Relaxed structures from a DFT study of CH3C(O)2CC(CH)O adsorbed on Ru(10-15)

They can include metastable forms and reference structures, such as a clean host or a free molecule. Learned potentials proposed many of the starting structures, and made any amorphous part.

A slab (C5H4O3Ru80), relaxed in rev-vdW-DF2 with the first 40 atoms held:
92
Lattice="12.5651 0 0 -1.1695 10.7792 0 0 0 25" pbc="T T F"
Ru 6.883 0.747 6
Ru 6.591 3.442 6
Ru 6.299 6.136 6
Ru 6.006 8.831 6
Ru 0.308 0.034 6.134
Ru 0.016 2.728 6.134
Ru -0.276 5.423 6.134
Ru -0.569 8.118 6.134
Ru 4.544 1.856 6.803
Ru 4.252 4.551 6.803
Ru 3.96 7.246 6.803
Ru 3.667 9.941 6.803
Ru 10.535 1.143 6.937
Ru 10.242 3.838 6.937
Ru 9.95 6.533 6.937
Ru 9.657 9.227 6.937
Ru 2.498 0.271 7.607
Ru 2.205 2.966 7.607
Ru 1.913 5.661 7.607
Ru 1.621 8.355 7.607
Ru 8.196 2.252 7.741
Ru 7.903 4.947 7.741
Ru 7.611 7.642 7.741
Ru 7.318 10.337 7.741
Ru 0.159 1.381 8.411
Ru -0.134 4.075 8.411
Ru -0.426 6.77 8.411
Ru -0.718 9.465 8.411
Ru 6.149 0.667 8.544
Ru 5.857 3.362 8.544
Ru 5.564 6.057 8.544
Ru 5.272 8.752 8.544
Ru 10.385 2.49 9.214
Ru 10.092 5.185 9.214
Ru 9.8 7.88 9.214
Ru 9.508 10.574 9.214
Ru 3.81 1.777 9.348
Ru 3.518 4.471 9.348
Ru 3.225 7.166 9.348
Ru 2.933 9.861 9.348
Ru 8.362 0.917 10.028
Ru 8.05 3.597 10.018
Ru 7.763 6.297 10.038
Ru 7.484 8.988 10.03
Ru 1.756 0.194 10.117
Ru 1.478 2.885 10.114
Ru 1.172 5.58 10.118
Ru 0.891 8.281 10.111
Ru 5.991 2.007 10.795
Ru 5.675 4.719 10.776
Ru 5.412 7.41 10.796
Ru 5.132 10.093 10.81
Ru 11.702 3.974 10.933
Ru 11.399 6.701 10.924
Ru 11.099 9.383 10.945
Ru 11.962 1.319 10.967
Ru 3.926 0.425 11.621
Ru 3.634 3.125 11.636
Ru 3.341 5.819 11.639
Ru 3.045 8.508 11.647
Ru 9.307 5.097 11.738
Ru 8.762 10.492 11.732
Ru 9 7.795 11.831
Ru 9.585 2.41 11.856
Ru 1.568 1.538 12.343
Ru 1.335 4.207 12.337
Ru 1.01 6.965 12.341
Ru 0.702 9.626 12.337
Ru 7.531 0.798 12.485
Ru 7.209 3.457 12.516
Ru 6.958 6.18 12.496
Ru 6.644 8.921 12.48
Ru 11.662 5.369 13.028
Ru 11.302 8.027 13.085
Ru 11.037 10.733 13.097
Ru 5.25 1.915 13.233
Ru 11.943 2.679 13.152
Ru 4.97 4.603 13.24
Ru 4.681 7.339 13.238
Ru 4.404 10.017 13.232
C 8.637 2.781 13.824
C 9.769 5.092 13.759
O 9.483 7.521 13.882
C 9.737 3.653 14.144
O 7.69 6.17 14.378
H 8.577 1.907 14.504
C 9.056 6.24 14.514
O 10.808 3.155 14.769
C 9.44 6.319 15.985
H 10.529 6.425 16.091
H 8.938 7.181 16.445
H 9.12 5.399 16.494

A slab (C5H4O3Ru80), relaxed in rev-vdW-DF2 with the first 40 atoms held:
92
Lattice="12.5651 0 0 -1.1695 10.7792 0 0 0 25" pbc="T T F"
Ru 6.883 0.747 6
Ru 6.591 3.442 6
Ru 6.299 6.136 6
Ru 6.006 8.831 6
Ru 0.308 0.034 6.134
Ru 0.016 2.728 6.134
Ru -0.276 5.423 6.134
Ru -0.569 8.118 6.134
Ru 4.544 1.856 6.803
Ru 4.252 4.551 6.803
Ru 3.96 7.246 6.803
Ru 3.667 9.941 6.803
Ru 10.535 1.143 6.937
Ru 10.242 3.838 6.937
Ru 9.95 6.533 6.937
Ru 9.657 9.227 6.937
Ru 2.498 0.271 7.607
Ru 2.205 2.966 7.607
Ru 1.913 5.661 7.607
Ru 1.621 8.355 7.607
Ru 8.196 2.252 7.741
Ru 7.903 4.947 7.741
Ru 7.611 7.642 7.741
Ru 7.318 10.337 7.741
Ru 0.159 1.381 8.411
Ru -0.134 4.075 8.411
Ru -0.426 6.77 8.411
Ru -0.718 9.465 8.411
Ru 6.149 0.667 8.544
Ru 5.857 3.362 8.544
Ru 5.564 6.057 8.544
Ru 5.272 8.752 8.544
Ru 10.385 2.49 9.214
Ru 10.092 5.185 9.214
Ru 9.8 7.88 9.214
Ru 9.508 10.574 9.214
Ru 3.81 1.777 9.348
Ru 3.518 4.471 9.348
Ru 3.225 7.166 9.348
Ru 2.933 9.861 9.348
Ru 8.348 0.909 10.009
Ru 8.058 3.61 10.033
Ru 7.768 6.29 10.021
Ru 7.481 8.992 10.013
Ru 1.767 0.189 10.11
Ru 1.465 2.885 10.119
Ru 1.181 5.584 10.12
Ru 0.88 8.281 10.114
Ru 5.982 2.012 10.803
Ru 5.7 4.716 10.798
Ru 5.419 7.402 10.811
Ru 5.114 10.097 10.794
Ru 11.993 1.293 10.933
Ru 11.683 4.005 10.949
Ru 11.39 6.685 10.953
Ru 11.085 9.393 10.959
Ru 3.923 0.428 11.637
Ru 3.632 3.118 11.638
Ru 3.338 5.81 11.642
Ru 3.049 8.506 11.626
Ru 9.045 7.797 11.73
Ru 9.612 2.412 11.767
Ru 9.301 5.123 11.82
Ru 8.701 10.488 11.818
Ru 1.613 1.509 12.333
Ru 1.316 4.247 12.349
Ru 1.02 6.958 12.334
Ru 0.694 9.616 12.338
Ru 7.541 0.776 12.477
Ru 7.212 3.5 12.51
Ru 6.936 6.226 12.482
Ru 6.652 8.867 12.47
Ru 11.928 2.668 13.055
Ru 11.597 5.341 13.085
Ru 11.331 8.034 13.096
Ru 11.039 10.764 13.119
Ru 5.259 1.893 13.244
Ru 4.96 4.644 13.239
Ru 4.692 7.326 13.235
Ru 4.384 10.001 13.227
O 9.077 0.129 13.773
C 10.057 2.378 13.84
C 9.761 4.906 13.89
C 9.218 3.552 14.07
O 7.966 3.441 14.469
C 9.883 1.03 14.577
H 9.296 5.638 14.572
O 11.157 0.427 14.694
H 8.241 1.499 15.901
C 9.265 1.112 15.962
H 9.264 0.107 16.403
H 9.866 1.782 16.594

A slab (C5H4O3Ru80), relaxed in rev-vdW-DF2 with the first 40 atoms held:
92
Lattice="12.5651 0 0 -1.1695 10.7792 0 0 0 25" pbc="T T F"
Ru 6.883 0.747 6
Ru 6.591 3.442 6
Ru 6.299 6.136 6
Ru 6.006 8.831 6
Ru 0.308 0.034 6.134
Ru 0.016 2.728 6.134
Ru -0.276 5.423 6.134
Ru -0.569 8.118 6.134
Ru 4.544 1.856 6.803
Ru 4.252 4.551 6.803
Ru 3.96 7.246 6.803
Ru 3.667 9.941 6.803
Ru 10.535 1.143 6.937
Ru 10.242 3.838 6.937
Ru 9.95 6.533 6.937
Ru 9.657 9.227 6.937
Ru 2.498 0.271 7.607
Ru 2.205 2.966 7.607
Ru 1.913 5.661 7.607
Ru 1.621 8.355 7.607
Ru 8.196 2.252 7.741
Ru 7.903 4.947 7.741
Ru 7.611 7.642 7.741
Ru 7.318 10.337 7.741
Ru 0.159 1.381 8.411
Ru -0.134 4.075 8.411
Ru -0.426 6.77 8.411
Ru -0.718 9.465 8.411
Ru 6.149 0.667 8.544
Ru 5.857 3.362 8.544
Ru 5.564 6.057 8.544
Ru 5.272 8.752 8.544
Ru 10.385 2.49 9.214
Ru 10.092 5.185 9.214
Ru 9.8 7.88 9.214
Ru 9.508 10.574 9.214
Ru 3.81 1.777 9.348
Ru 3.518 4.471 9.348
Ru 3.225 7.166 9.348
Ru 2.933 9.861 9.348
Ru 8.35 0.906 10.023
Ru 8.059 3.61 10.033
Ru 7.768 6.293 10.023
Ru 7.48 8.996 10.021
Ru 1.764 0.188 10.11
Ru 1.464 2.882 10.126
Ru 1.18 5.582 10.123
Ru 0.88 8.277 10.118
Ru 5.99 2.011 10.804
Ru 5.699 4.712 10.801
Ru 5.414 7.409 10.806
Ru 5.119 10.093 10.795
Ru 11.999 1.299 10.932
Ru 11.682 4.012 10.935
Ru 11.091 9.368 10.946
Ru 11.384 6.68 10.953
Ru 3.919 0.422 11.639
Ru 3.627 3.131 11.632
Ru 3.336 5.809 11.642
Ru 3.04 8.503 11.63
Ru 9.039 7.803 11.728
Ru 9.602 2.398 11.762
Ru 9.295 5.117 11.825
Ru 8.7 10.495 11.8
Ru 1.647 1.498 12.332
Ru 1.303 4.229 12.346
Ru 1.008 6.952 12.338
Ru 0.687 9.624 12.336
Ru 7.489 0.795 12.472
Ru 7.209 3.497 12.518
Ru 6.928 6.237 12.479
Ru 6.653 8.877 12.477
Ru 11.942 2.654 13.089
Ru 11.585 5.336 13.085
Ru 11.337 8.039 13.09
Ru 11.02 10.752 13.118
Ru 5.239 1.907 13.24
Ru 4.961 4.651 13.242
Ru 4.693 7.332 13.233
Ru 4.407 10.009 13.226
C 10.033 2.415 13.782
C 9.741 4.929 13.908
O 9.07 10.728 13.904
C 9.198 3.578 14.087
O 7.963 3.421 14.501
C 10.36 1.192 14.646
H 9.272 5.667 14.579
O 11.799 1.33 14.779
H 8.59 0.926 15.825
C 9.67 1.063 15.978
H 10.081 0.197 16.515
H 9.83 1.973 16.574

A slab (C5H4O3Ru80), relaxed in rev-vdW-DF2 with the first 40 atoms held:
92
Lattice="12.5651 0 0 -1.1695 10.7792 0 0 0 25" pbc="T T F"
Ru 6.883 0.747 6
Ru 6.591 3.442 6
Ru 6.299 6.136 6
Ru 6.006 8.831 6
Ru 0.308 0.034 6.134
Ru 0.016 2.728 6.134
Ru -0.276 5.423 6.134
Ru -0.569 8.118 6.134
Ru 4.544 1.856 6.803
Ru 4.252 4.551 6.803
Ru 3.96 7.246 6.803
Ru 3.667 9.941 6.803
Ru 10.535 1.143 6.937
Ru 10.242 3.838 6.937
Ru 9.95 6.533 6.937
Ru 9.657 9.227 6.937
Ru 2.498 0.271 7.607
Ru 2.205 2.966 7.607
Ru 1.913 5.661 7.607
Ru 1.621 8.355 7.607
Ru 8.196 2.252 7.741
Ru 7.903 4.947 7.741
Ru 7.611 7.642 7.741
Ru 7.318 10.337 7.741
Ru 0.159 1.381 8.411
Ru -0.134 4.075 8.411
Ru -0.426 6.77 8.411
Ru -0.718 9.465 8.411
Ru 6.149 0.667 8.544
Ru 5.857 3.362 8.544
Ru 5.564 6.057 8.544
Ru 5.272 8.752 8.544
Ru 10.385 2.49 9.214
Ru 10.092 5.185 9.214
Ru 9.8 7.88 9.214
Ru 9.508 10.574 9.214
Ru 3.81 1.777 9.348
Ru 3.518 4.471 9.348
Ru 3.225 7.166 9.348
Ru 2.933 9.861 9.348
Ru 8.352 0.896 10.03
Ru 8.056 3.604 10.03
Ru 7.776 6.295 10.023
Ru 7.476 8.994 10.019
Ru 1.767 0.189 10.123
Ru 1.464 2.887 10.12
Ru 1.18 5.581 10.112
Ru 0.886 8.274 10.115
Ru 5.988 2.017 10.799
Ru 5.698 4.717 10.789
Ru 5.418 7.403 10.805
Ru 5.112 10.091 10.8
Ru 11.978 1.294 10.942
Ru 11.694 3.995 10.928
Ru 11.393 6.694 10.941
Ru 11.101 9.391 10.948
Ru 3.925 0.431 11.64
Ru 3.626 3.117 11.637
Ru 3.333 5.811 11.645
Ru 3.049 8.52 11.63
Ru 9.047 7.799 11.728
Ru 9.602 2.404 11.771
Ru 9.294 5.113 11.807
Ru 8.722 10.466 11.822
Ru 1.289 4.255 12.348
Ru 0.995 6.927 12.338
Ru 0.733 9.594 12.339
Ru 1.603 1.535 12.353
Ru 7.504 0.811 12.509
Ru 7.236 3.532 12.478
Ru 6.934 6.242 12.474
Ru 6.648 8.875 12.479
Ru 11.907 2.656 13.066
Ru 11.605 5.339 13.081
Ru 11.336 8.052 13.091
Ru 11.018 10.752 13.081
Ru 5.23 1.944 13.246
Ru 4.96 4.653 13.231
Ru 4.694 7.326 13.227
Ru 4.379 9.991 13.238
C 9.991 2.517 13.836
O 9.764 4.949 13.866
C 9.145 10.76 13.894
C 9.465 1.165 14.069
O 7.922 3.679 14.347
O 8.226 0.957 14.464
C 9.292 3.713 14.521
H 8.86 9.939 14.572
C 9.628 3.823 16.001
H 10.714 3.921 16.14
H 9.121 4.703 16.421
H 9.276 2.921 16.52

A slab (C5H4O3Ru80), relaxed in rev-vdW-DF2 with the first 40 atoms held:
92
Lattice="12.5651 0 0 -1.1695 10.7792 0 0 0 25" pbc="T T F"
Ru 6.883 0.747 6
Ru 6.591 3.442 6
Ru 6.299 6.136 6
Ru 6.006 8.831 6
Ru 0.308 0.034 6.134
Ru 0.016 2.728 6.134
Ru -0.276 5.423 6.134
Ru -0.569 8.118 6.134
Ru 4.544 1.856 6.803
Ru 4.252 4.551 6.803
Ru 3.96 7.246 6.803
Ru 3.667 9.941 6.803
Ru 10.535 1.143 6.937
Ru 10.242 3.838 6.937
Ru 9.95 6.533 6.937
Ru 9.657 9.227 6.937
Ru 2.498 0.271 7.607
Ru 2.205 2.966 7.607
Ru 1.913 5.661 7.607
Ru 1.621 8.355 7.607
Ru 8.196 2.252 7.741
Ru 7.903 4.947 7.741
Ru 7.611 7.642 7.741
Ru 7.318 10.337 7.741
Ru 0.159 1.381 8.411
Ru -0.134 4.075 8.411
Ru -0.426 6.77 8.411
Ru -0.718 9.465 8.411
Ru 6.149 0.667 8.544
Ru 5.857 3.362 8.544
Ru 5.564 6.057 8.544
Ru 5.272 8.752 8.544
Ru 10.385 2.49 9.214
Ru 10.092 5.185 9.214
Ru 9.8 7.88 9.214
Ru 9.508 10.574 9.214
Ru 3.81 1.777 9.348
Ru 3.518 4.471 9.348
Ru 3.225 7.166 9.348
Ru 2.933 9.861 9.348
Ru 8.353 0.91 10.025
Ru 8.036 3.59 10.01
Ru 7.761 6.293 10.018
Ru 7.484 8.982 10.024
Ru 1.755 0.197 10.115
Ru 1.47 2.893 10.12
Ru 1.175 5.584 10.114
Ru 0.89 8.285 10.104
Ru 5.992 2.013 10.801
Ru 5.671 4.72 10.776
Ru 5.415 7.404 10.803
Ru 5.133 10.096 10.81
Ru 11.698 3.971 10.94
Ru 11.412 6.693 10.936
Ru 11.961 1.312 10.97
Ru 11.087 9.371 10.959
Ru 3.927 0.427 11.62
Ru 3.626 3.132 11.64
Ru 3.339 5.813 11.646
Ru 3.051 8.521 11.639
Ru 9.302 5.068 11.705
Ru 8.764 10.479 11.73
Ru 9.594 2.397 11.811
Ru 9.017 7.766 11.844
Ru 1.566 1.538 12.343
Ru 1.282 4.239 12.343
Ru 1.076 6.981 12.306
Ru 0.696 9.625 12.327
Ru 7.532 0.812 12.504
Ru 7.201 3.459 12.537
Ru 6.986 6.211 12.507
Ru 6.645 8.921 12.472
Ru 11.604 5.386 13.1
Ru 11.371 8.04 13.12
Ru 11.035 10.717 13.1
Ru 5.231 1.928 13.24
Ru 11.95 2.667 13.15
Ru 4.999 4.638 13.228
Ru 4.694 7.336 13.237
Ru 4.406 10.013 13.235
C 9.7 4.828 13.681
C 8.57 2.574 13.782
O 8.484 6.968 13.835
C 9.701 3.4 14.094
H 8.491 1.673 14.438
C 9.385 6.085 14.514
O 10.69 6.727 14.565
O 10.751 2.922 14.765
H 7.905 5.335 15.874
C 8.878 5.846 15.918
H 8.76 6.81 16.432
H 9.591 5.22 16.471
